Relaxed structures from a DFT study of SiH2Cl2 adsorbed on TiN(111), with a full layer of O in the places of the next N

They can include metastable forms and reference structures, such as a clean host or a free molecule. Learned potentials proposed many of the starting structures, and made any amorphous part.

A slab (Cl2H2N36O24SiTi48), relaxed in r2SCAN+rVV10 with the first 48 atoms held:
113
Lattice="10.3475 0 0 -5.1737 8.9612 0 0 0 30" pbc="T T F"
O 1.725 0 5
O 6.898 0 5
O -0.862 1.494 5
O 4.311 1.494 5
O 1.725 2.987 5
O 6.898 2.987 5
O -0.862 4.481 5
O 4.311 4.481 5
O -3.449 5.974 5
O 1.725 5.974 5
O -0.862 7.468 5
O 4.311 7.468 5
Ti 3.449 0 5.95
Ti 8.623 0 5.95
Ti 0.862 1.494 5.95
Ti 6.036 1.494 5.95
Ti -1.725 2.987 5.95
Ti 3.449 2.987 5.95
Ti 0.862 4.481 5.95
Ti 6.036 4.481 5.95
Ti -1.725 5.974 5.95
Ti 3.449 5.974 5.95
Ti -4.311 7.468 5.95
Ti 0.862 7.468 5.95
N 0 0 7.17
N 5.174 0 7.17
N 2.587 1.494 7.17
N 7.761 1.494 7.17
N 0 2.987 7.17
N 5.174 2.987 7.17
N -2.587 4.481 7.17
N 2.587 4.481 7.17
N 0 5.974 7.17
N 5.174 5.974 7.17
N -2.587 7.468 7.17
N 2.587 7.468 7.17
Ti 1.725 0 8.389
Ti 6.898 0 8.389
Ti -0.862 1.494 8.389
Ti 4.311 1.494 8.389
Ti 1.725 2.987 8.389
Ti 6.898 2.987 8.389
Ti -0.862 4.481 8.389
Ti 4.311 4.481 8.389
Ti -3.449 5.974 8.389
Ti 1.725 5.974 8.389
Ti -0.862 7.468 8.389
Ti 4.311 7.468 8.389
N 3.451 0.002 9.609
N 8.623 0.001 9.609
N 0.863 1.495 9.609
N 6.037 1.495 9.609
N -1.724 2.988 9.609
N 3.45 2.989 9.609
N 0.863 4.482 9.61
N 6.037 4.483 9.609
N -1.724 5.976 9.609
N 3.45 5.976 9.61
N -4.311 7.469 9.609
N 0.863 7.469 9.61
Ti 0.002 0.003 10.82
Ti 5.176 0.003 10.82
Ti 2.587 1.497 10.817
Ti 7.762 1.496 10.82
Ti 0 2.988 10.82
Ti 5.175 2.99 10.817
Ti -2.584 4.483 10.817
Ti 2.589 4.483 10.82
Ti 0.001 5.977 10.82
Ti 5.175 5.978 10.82
Ti -2.585 7.47 10.818
Ti 2.588 7.47 10.822
N 1.726 0.003 12.058
N 6.898 0.002 12.059
N -0.86 1.497 12.058
N 4.312 1.497 12.057
N 1.726 2.989 12.058
N 6.9 2.989 12.058
N -0.861 4.483 12.058
N 4.312 4.483 12.059
N -3.446 5.976 12.057
N 1.726 5.977 12.061
N -0.861 7.47 12.059
N 4.313 7.468 12.059
Ti 3.454 0.011 13.3
Ti 8.631 0.014 13.29
Ti 0.868 1.506 13.302
Ti 6.046 1.504 13.303
Ti -1.717 2.998 13.302
Ti 3.457 2.998 13.304
Ti 0.869 4.493 13.303
Ti 6.044 4.491 13.301
Ti -1.719 5.986 13.303
Ti 3.456 5.986 13.308
Ti -4.307 7.482 13.302
Ti 0.869 7.48 13.308
O 0.002 0.001 14.23
O 5.171 0.007 14.222
O 2.588 1.495 14.227
O 7.76 1.496 14.23
O 0.001 2.988 14.229
O 5.174 2.989 14.228
O -2.586 4.482 14.228
O 2.587 4.478 14.226
O -0.002 5.974 14.226
O 5.181 5.974 14.222
O -2.586 7.469 14.228
O 2.588 7.47 14.231
H 3.392 8.848 16.639
Cl 3.687 6.035 17.19
Cl 0.799 7.721 17.195
Si 2.807 7.843 17.543
H 3.007 8.181 18.963

A slab (Cl2H2N36O24SiTi48), relaxed in r2SCAN+rVV10 with the first 48 atoms held:
113
Lattice="10.3475 0 0 -5.1737 8.9612 0 0 0 30" pbc="T T F"
O 1.725 0 5
O 6.898 0 5
O -0.862 1.494 5
O 4.311 1.494 5
O 1.725 2.987 5
O 6.898 2.987 5
O -0.862 4.481 5
O 4.311 4.481 5
O -3.449 5.974 5
O 1.725 5.974 5
O -0.862 7.468 5
O 4.311 7.468 5
Ti 3.449 0 5.95
Ti 8.623 0 5.95
Ti 0.862 1.494 5.95
Ti 6.036 1.494 5.95
Ti -1.725 2.987 5.95
Ti 3.449 2.987 5.95
Ti 0.862 4.481 5.95
Ti 6.036 4.481 5.95
Ti -1.725 5.974 5.95
Ti 3.449 5.974 5.95
Ti -4.311 7.468 5.95
Ti 0.862 7.468 5.95
N 0 0 7.17
N 5.174 0 7.17
N 2.587 1.494 7.17
N 7.761 1.494 7.17
N 0 2.987 7.17
N 5.174 2.987 7.17
N -2.587 4.481 7.17
N 2.587 4.481 7.17
N 0 5.974 7.17
N 5.174 5.974 7.17
N -2.587 7.468 7.17
N 2.587 7.468 7.17
Ti 1.725 0 8.389
Ti 6.898 0 8.389
Ti -0.862 1.494 8.389
Ti 4.311 1.494 8.389
Ti 1.725 2.987 8.389
Ti 6.898 2.987 8.389
Ti -0.862 4.481 8.389
Ti 4.311 4.481 8.389
Ti -3.449 5.974 8.389
Ti 1.725 5.974 8.389
Ti -0.862 7.468 8.389
Ti 4.311 7.468 8.389
N 3.45 0.002 9.609
N 8.624 0.002 9.608
N 0.863 1.495 9.61
N 6.036 1.495 9.609
N -1.724 2.989 9.609
N 3.449 2.989 9.61
N 0.863 4.482 9.609
N 6.037 4.482 9.609
N -1.723 5.976 9.61
N 3.45 5.975 9.609
N -4.31 7.469 9.609
N 0.863 7.469 9.609
Ti 0.001 0.001 10.819
Ti 5.174 0.002 10.818
Ti 2.589 1.496 10.82
Ti 7.762 1.495 10.816
Ti 0.002 2.991 10.819
Ti 5.174 2.991 10.82
Ti -2.585 4.483 10.819
Ti 2.588 4.483 10.821
Ti 0.002 5.977 10.821
Ti 5.176 5.976 10.82
Ti -2.585 7.471 10.82
Ti 2.588 7.471 10.818
N 1.726 0.003 12.059
N 6.9 0.003 12.056
N -0.862 1.495 12.057
N 4.312 1.496 12.059
N 1.726 2.99 12.06
N 6.9 2.99 12.057
N -0.861 4.483 12.059
N 4.314 4.482 12.059
N -3.448 5.976 12.059
N 1.725 5.976 12.058
N -0.862 7.471 12.059
N 4.314 7.472 12.057
Ti 3.458 0.01 13.306
Ti 8.63 0.011 13.303
Ti 0.872 1.505 13.302
Ti 6.042 1.504 13.3
Ti -1.72 3 13.302
Ti 3.455 3 13.306
Ti 0.867 4.492 13.307
Ti 6.039 4.496 13.308
Ti -1.718 5.985 13.301
Ti 3.456 5.987 13.29
Ti -4.304 7.48 13.302
Ti 0.869 7.477 13.297
O -0.001 0.002 14.228
O 5.176 0.001 14.228
O 2.588 1.494 14.229
O 7.761 1.494 14.226
O -0.005 2.984 14.221
O 5.179 2.985 14.223
O 2.588 4.486 14.23
O 7.76 4.48 14.229
O 0.002 5.977 14.231
O 5.174 5.978 14.228
O -2.586 7.47 14.229
O 2.588 7.473 14.227
H 2.44 6.266 16.618
Cl 0.989 3.851 17.202
Cl 4.321 4.169 17.203
Si 2.549 5.124 17.541
H 2.508 5.535 18.955

A slab (Cl2H2N36O24SiTi48), relaxed in r2SCAN+rVV10 with the first 48 atoms held:
113
Lattice="10.3475 0 0 -5.1737 8.9612 0 0 0 30" pbc="T T F"
O 1.725 0 5
O 6.898 0 5
O -0.862 1.494 5
O 4.311 1.494 5
O 1.725 2.987 5
O 6.898 2.987 5
O -0.862 4.481 5
O 4.311 4.481 5
O -3.449 5.974 5
O 1.725 5.974 5
O -0.862 7.468 5
O 4.311 7.468 5
Ti 3.449 0 5.95
Ti 8.623 0 5.95
Ti 0.862 1.494 5.95
Ti 6.036 1.494 5.95
Ti -1.725 2.987 5.95
Ti 3.449 2.987 5.95
Ti 0.862 4.481 5.95
Ti 6.036 4.481 5.95
Ti -1.725 5.974 5.95
Ti 3.449 5.974 5.95
Ti -4.311 7.468 5.95
Ti 0.862 7.468 5.95
N 0 0 7.17
N 5.174 0 7.17
N 2.587 1.494 7.17
N 7.761 1.494 7.17
N 0 2.987 7.17
N 5.174 2.987 7.17
N -2.587 4.481 7.17
N 2.587 4.481 7.17
N 0 5.974 7.17
N 5.174 5.974 7.17
N -2.587 7.468 7.17
N 2.587 7.468 7.17
Ti 1.725 0 8.389
Ti 6.898 0 8.389
Ti -0.862 1.494 8.389
Ti 4.311 1.494 8.389
Ti 1.725 2.987 8.389
Ti 6.898 2.987 8.389
Ti -0.862 4.481 8.389
Ti 4.311 4.481 8.389
Ti -3.449 5.974 8.389
Ti 1.725 5.974 8.389
Ti -0.862 7.468 8.389
Ti 4.311 7.468 8.389
N 3.45 0.002 9.609
N 8.624 0.002 9.609
N 0.863 1.495 9.609
N 6.037 1.495 9.609
N -1.724 2.989 9.61
N 3.45 2.988 9.61
N 0.863 4.482 9.609
N 6.036 4.482 9.609
N -1.724 5.976 9.609
N 3.45 5.976 9.609
N -4.311 7.469 9.609
N 0.864 7.47 9.61
Ti 0.001 0.002 10.821
Ti 5.174 0.003 10.819
Ti 2.588 1.495 10.821
Ti 7.762 1.495 10.82
Ti 0.002 2.989 10.819
Ti 5.176 2.989 10.82
Ti -2.587 4.483 10.819
Ti 2.588 4.482 10.819
Ti 0 5.977 10.817
Ti 5.175 5.976 10.819
Ti -2.586 7.47 10.819
Ti 2.589 7.47 10.821
N 1.726 0.004 12.058
N 6.9 0.003 12.059
N -0.861 1.495 12.06
N 4.313 1.496 12.059
N 1.727 2.99 12.059
N 6.9 2.99 12.059
N -0.861 4.484 12.057
N 4.313 4.483 12.059
N -3.447 5.975 12.057
N 1.726 5.976 12.058
N -0.861 7.47 12.057
N 4.311 7.47 12.059
Ti 3.455 0.013 13.3
Ti 8.632 0.014 13.308
Ti 0.87 1.508 13.302
Ti 6.042 1.507 13.302
Ti -1.717 2.999 13.302
Ti 3.456 3 13.302
Ti 0.872 4.496 13.303
Ti 6.045 4.493 13.304
Ti -1.718 5.988 13.3
Ti 3.461 5.99 13.306
Ti -4.303 7.479 13.292
Ti 0.868 7.482 13.302
O 0.003 0 14.23
O 5.173 0.001 14.228
O 2.588 1.494 14.232
O 7.761 1.495 14.228
O 0.001 2.996 14.22
O 5.175 2.988 14.229
O -2.585 4.482 14.228
O 2.587 4.484 14.228
O 0.001 5.976 14.227
O 5.176 5.973 14.226
O -2.585 7.468 14.228
O 2.584 7.467 14.225
H -3.49 8.492 16.6
Cl -0.069 1.727 17.219
Cl 4.24 7.455 17.2
Si -4.591 8.779 17.535
H -4.179 8.661 18.944

A slab (Cl2H2N36O24SiTi48), relaxed in rev-vdW-DF2 with the first 48 atoms held:
113
Lattice="10.362 0 0 -5.181 8.9737 0 0 0 30.042" pbc="T T F"
O 1.727 0 5.007
O 6.908 0 5.007
O -0.863 1.496 5.007
O 4.317 1.496 5.007
O 1.727 2.991 5.007
O 6.908 2.991 5.007
O -0.863 4.487 5.007
O 4.317 4.487 5.007
O -3.454 5.982 5.007
O 1.727 5.982 5.007
O -0.863 7.479 5.007
O 4.317 7.479 5.007
Ti 3.454 0 5.958
Ti 8.635 0 5.958
Ti 0.863 1.496 5.958
Ti 6.045 1.496 5.958
Ti -1.727 2.991 5.958
Ti 3.454 2.991 5.958
Ti 0.863 4.487 5.958
Ti 6.045 4.487 5.958
Ti -1.727 5.982 5.958
Ti 3.454 5.982 5.958
Ti -4.317 7.479 5.958
Ti 0.863 7.479 5.958
N 0 0 7.18
N 5.181 0 7.18
N 2.591 1.496 7.18
N 7.772 1.496 7.18
N 0 2.991 7.18
N 5.181 2.991 7.18
N -2.591 4.487 7.18
N 2.591 4.487 7.18
N 0 5.982 7.18
N 5.181 5.982 7.18
N -2.591 7.479 7.18
N 2.591 7.479 7.18
Ti 1.727 0 8.401
Ti 6.908 0 8.401
Ti -0.863 1.496 8.401
Ti 4.317 1.496 8.401
Ti 1.727 2.991 8.401
Ti 6.908 2.991 8.401
Ti -0.863 4.487 8.401
Ti 4.317 4.487 8.401
Ti -3.454 5.982 8.401
Ti 1.727 5.982 8.401
Ti -0.863 7.479 8.401
Ti 4.317 7.479 8.401
N 3.455 0.002 9.622
N 8.636 0.001 9.622
N 0.864 1.497 9.622
N 6.045 1.497 9.622
N -1.726 2.993 9.622
N 3.455 2.993 9.622
N 0.864 4.488 9.623
N 6.045 4.489 9.622
N -1.726 5.984 9.622
N 3.455 5.984 9.622
N -4.317 7.48 9.622
N 0.864 7.479 9.622
Ti 0.002 0.003 10.835
Ti 5.184 0.003 10.835
Ti 2.591 1.499 10.833
Ti 7.773 1.499 10.835
Ti 0.001 2.993 10.835
Ti 5.183 2.994 10.833
Ti -2.588 4.489 10.833
Ti 2.592 4.49 10.835
Ti 0.001 5.986 10.835
Ti 5.182 5.986 10.835
Ti -2.589 7.481 10.834
Ti 2.592 7.48 10.835
N 1.728 0.002 12.072
N 6.907 0.002 12.072
N -0.862 1.499 12.072
N 4.318 1.499 12.072
N 1.728 2.993 12.073
N 6.909 2.993 12.072
N -0.862 4.489 12.073
N 4.318 4.489 12.073
N -3.452 5.985 12.072
N 1.728 5.985 12.075
N -0.862 7.48 12.073
N 4.319 7.479 12.072
Ti 3.459 0.01 13.318
Ti 8.642 0.012 13.305
Ti 0.868 1.506 13.319
Ti 6.053 1.505 13.32
Ti -1.721 3 13.319
Ti 3.46 3.001 13.321
Ti 0.87 4.498 13.32
Ti 6.051 4.497 13.318
Ti -1.722 5.993 13.32
Ti 3.46 5.994 13.322
Ti -4.314 7.491 13.319
Ti 0.87 7.489 13.322
O 5.179 0.005 14.25
O 5.186 5.984 14.25
O 0.001 0.001 14.257
O 2.591 1.497 14.255
O 7.771 1.497 14.257
O 0 2.992 14.256
O 5.182 2.993 14.255
O -2.59 4.488 14.255
O 2.591 4.486 14.252
O -0.001 5.982 14.253
O -2.59 7.479 14.255
O 2.591 7.48 14.255
H 3.38 8.827 16.73
Cl 3.68 6 17.292
Cl 0.772 7.695 17.292
Si 2.794 7.821 17.647
H 2.991 8.16 19.076

A slab (Cl2H2N36O24SiTi48), relaxed in vdW-DF2 with the first 48 atoms held:
113
Lattice="10.6041 0 0 -5.3021 9.1834 0 0 0 30.744" pbc="T T F"
O 1.768 0 5.124
O 7.069 0 5.124
O -0.883 1.531 5.124
O 4.418 1.531 5.124
O 1.768 3.061 5.124
O 7.069 3.061 5.124
O -0.883 4.592 5.124
O 4.418 4.592 5.124
O -3.535 6.122 5.124
O 1.768 6.122 5.124
O -0.883 7.653 5.124
O 4.418 7.653 5.124
Ti 3.534 0 6.098
Ti 8.837 0 6.098
Ti 0.883 1.531 6.098
Ti 6.186 1.531 6.098
Ti -1.768 3.061 6.098
Ti 3.534 3.061 6.098
Ti 0.883 4.592 6.098
Ti 6.186 4.592 6.098
Ti -1.768 6.122 6.098
Ti 3.534 6.122 6.098
Ti -4.418 7.653 6.098
Ti 0.883 7.653 6.098
N 0 0 7.348
N 5.302 0 7.348
N 2.651 1.531 7.348
N 7.953 1.531 7.348
N 0 3.061 7.348
N 5.302 3.061 7.348
N -2.651 4.592 7.348
N 2.651 4.592 7.348
N 0 6.122 7.348
N 5.302 6.122 7.348
N -2.651 7.653 7.348
N 2.651 7.653 7.348
Ti 1.768 0 8.597
Ti 7.069 0 8.597
Ti -0.883 1.531 8.597
Ti 4.418 1.531 8.597
Ti 1.768 3.061 8.597
Ti 7.069 3.061 8.597
Ti -0.883 4.592 8.597
Ti 4.418 4.592 8.597
Ti -3.535 6.122 8.597
Ti 1.768 6.122 8.597
Ti -0.883 7.653 8.597
Ti 4.418 7.653 8.597
N 0.884 1.532 9.831
N 6.186 1.532 9.832
N -1.766 6.124 9.832
N 3.535 6.124 9.832
N 3.536 0.001 9.852
N 8.837 0.001 9.852
N -1.767 3.063 9.852
N 3.535 3.063 9.853
N 0.885 4.593 9.853
N 6.187 4.593 9.853
N -4.418 7.654 9.852
N 0.884 7.654 9.853
Ti 0.017 0.03 11.09
Ti 5.319 0.03 11.092
Ti 2.621 1.533 11.087
Ti 7.924 1.534 11.088
Ti 0.016 3.036 11.089
Ti 5.319 3.038 11.088
Ti -2.633 4.621 11.091
Ti 2.668 4.622 11.093
Ti -0.029 6.125 11.089
Ti 5.273 6.126 11.089
Ti -2.634 7.629 11.088
Ti 2.668 7.629 11.089
N 1.762 0.013 12.35
N 7.063 0.014 12.35
N -0.869 1.534 12.35
N 4.431 1.534 12.349
N 1.761 3.052 12.353
N 7.064 3.051 12.353
N -0.889 4.604 12.351
N 4.413 4.605 12.352
N -3.52 6.124 12.35
N 1.782 6.125 12.353
N -0.889 7.643 12.353
N 4.413 7.643 12.352
Ti 3.542 0.008 13.569
Ti 8.844 0.009 13.558
Ti -1.764 3.07 13.569
Ti 3.539 3.068 13.569
Ti 0.888 4.6 13.571
Ti 6.191 4.599 13.568
Ti -4.416 7.664 13.568
Ti 0.887 7.661 13.569
Ti 0.889 1.54 13.787
Ti 6.194 1.541 13.788
Ti -1.763 6.133 13.79
Ti 3.54 6.129 13.797
O 0.009 0.016 14.57
O 5.308 0.02 14.561
O 2.637 1.531 14.569
O 7.94 1.53 14.573
O 0.007 3.049 14.571
O 5.309 3.05 14.569
O -2.642 4.608 14.569
O 2.659 4.605 14.566
O -0.014 6.123 14.569
O 5.293 6.125 14.564
O -2.644 7.643 14.57
O 2.66 7.645 14.569
H 3.589 9.03 17.067
Cl 3.689 6.187 17.662
Cl 0.89 8.126 17.657
Si 2.938 8.097 17.997
H 3.175 8.436 19.407

A slab (N36O24Ti48), relaxed in vdW-DF2 with the first 48 atoms held:
108
Lattice="10.6041 0 0 -5.3021 9.1834 0 0 0 30.744" pbc="T T F"
O 1.768 0 5.124
O 7.069 0 5.124
O -0.883 1.531 5.124
O 4.418 1.531 5.124
O 1.768 3.061 5.124
O 7.069 3.061 5.124
O -0.883 4.592 5.124
O 4.418 4.592 5.124
O -3.535 6.122 5.124
O 1.768 6.122 5.124
O -0.883 7.653 5.124
O 4.418 7.653 5.124
Ti 3.534 0 6.098
Ti 8.837 0 6.098
Ti 0.883 1.531 6.098
Ti 6.186 1.531 6.098
Ti -1.768 3.061 6.098
Ti 3.534 3.061 6.098
Ti 0.883 4.592 6.098
Ti 6.186 4.592 6.098
Ti -1.768 6.122 6.098
Ti 3.534 6.122 6.098
Ti -4.418 7.653 6.098
Ti 0.883 7.653 6.098
N 0 0 7.348
N 5.302 0 7.348
N 2.651 1.531 7.348
N 7.953 1.531 7.348
N 0 3.061 7.348
N 5.302 3.061 7.348
N -2.651 4.592 7.348
N 2.651 4.592 7.348
N 0 6.122 7.348
N 5.302 6.122 7.348
N -2.651 7.653 7.348
N 2.651 7.653 7.348
Ti 1.768 0 8.597
Ti 7.069 0 8.597
Ti -0.883 1.531 8.597
Ti 4.418 1.531 8.597
Ti 1.768 3.061 8.597
Ti 7.069 3.061 8.597
Ti -0.883 4.592 8.597
Ti 4.418 4.592 8.597
Ti -3.535 6.122 8.597
Ti 1.768 6.122 8.597
Ti -0.883 7.653 8.597
Ti 4.418 7.653 8.597
N 0.884 1.532 9.832
N 6.186 1.532 9.832
N -1.767 6.124 9.832
N 3.535 6.124 9.832
N 3.536 0.001 9.852
N 8.838 0.001 9.852
N -1.767 3.063 9.852
N 3.535 3.063 9.852
N 0.885 4.593 9.852
N 6.187 4.593 9.852
N -4.418 7.654 9.852
N 0.884 7.654 9.852
Ti 0.017 0.03 11.092
Ti 5.319 0.03 11.091
Ti 2.622 1.534 11.088
Ti 7.924 1.533 11.089
Ti 0.017 3.038 11.088
Ti 5.319 3.038 11.088
Ti -2.634 4.621 11.092
Ti 2.668 4.622 11.091
Ti -0.029 6.125 11.088
Ti 5.273 6.125 11.088
Ti -2.634 7.629 11.088
Ti 2.668 7.63 11.089
N 1.762 0.013 12.35
N 7.064 0.013 12.351
N -0.87 1.533 12.351
N 4.432 1.533 12.35
N 1.762 3.052 12.353
N 7.064 3.052 12.353
N -0.889 4.605 12.35
N 4.413 4.605 12.35
N -3.521 6.124 12.35
N 1.781 6.124 12.351
N -0.889 7.644 12.353
N 4.413 7.644 12.353
Ti 3.541 0.008 13.569
Ti 8.843 0.008 13.569
Ti -1.764 3.07 13.569
Ti 3.538 3.07 13.57
Ti 0.89 4.6 13.569
Ti 6.192 4.599 13.569
Ti -4.416 7.662 13.569
Ti 0.888 7.662 13.569
Ti 0.889 1.541 13.787
Ti 6.192 1.54 13.787
Ti -1.762 6.132 13.787
Ti 3.54 6.132 13.787
O 0.01 0.017 14.568
O 5.311 0.017 14.567
O 2.638 1.532 14.569
O 7.94 1.532 14.569
O 5.309 3.05 14.568
O 0.008 3.05 14.569
O -2.642 4.608 14.567
O 2.661 4.608 14.567
O -0.013 6.123 14.569
O 5.289 6.123 14.569
O -2.644 7.642 14.568
O 2.658 7.642 14.569
